Relaxed point defects in Sn4S5Se3 (R3m)

Each is one defect in a periodic cell, named by the atoms that it adds and removes. Nearby atoms may have rearranged, and its site needn't be the most stable one. Unless it was free, the lattice is the bulk crystal's, which may come from another functional.

One interstitial Ag atom (AgS20Se12Sn16), relaxed in r2SCAN with the lattice free:
49
Lattice="7.5223 4.343 -6.1979 0 8.686 6.1979 7.5223 -4.343 6.1979" pbc="T T T"
S 5.547 3.193 -2.335
S 9.447 3.193 -2.335
S 7.497 6.582 -2.325
Sn 3.781 2.127 -0.773
Sn 11.213 2.127 -0.773
Sn 7.497 8.668 -0.78
Se 5.672 1.035 0.806
Se 9.322 1.035 0.806
Se 1.799 1.061 0.768
Se 13.195 1.061 0.768
Se 3.713 4.376 0.768
Se 11.281 4.376 0.768
Se 5.574 7.557 0.782
Se 9.42 7.557 0.782
Se 7.497 10.888 0.782
S 7.497 4.331 0.908
Sn 3.69 -0.034 2.329
Sn 11.304 -0.034 2.329
Sn 5.607 3.286 2.329
Sn 9.387 3.286 2.329
Sn 1.866 3.233 2.405
Sn 13.128 3.233 2.405
Sn 7.497 6.483 2.358
Sn 5.605 9.76 2.358
Sn 9.389 9.76 2.358
S 5.479 -1.184 3.842
S 9.515 -1.184 3.842
S 3.755 2.142 3.785
S 11.239 2.142 3.785
S 7.497 2.312 3.842
S 7.497 8.668 3.781
S 1.781 5.367 3.873
S 5.691 5.374 3.863
S 9.303 5.374 3.863
S 13.213 5.367 3.873
S 3.741 8.75 3.863
S 11.253 8.75 3.863
Ag 7.497 -0.018 4.713
Sn 7.497 4.377 5.425
Se 5.583 3.193 6.966
Se 9.411 3.193 6.966
Se 7.497 6.56 7.004
S 3.73 6.493 7.106
S 11.264 6.493 7.106
S 7.497 -0.018 7.186
Sn 5.58 5.379 8.527
Sn 9.414 5.379 8.527
Sn 7.497 2.165 8.603
S 7.497 4.347 9.983
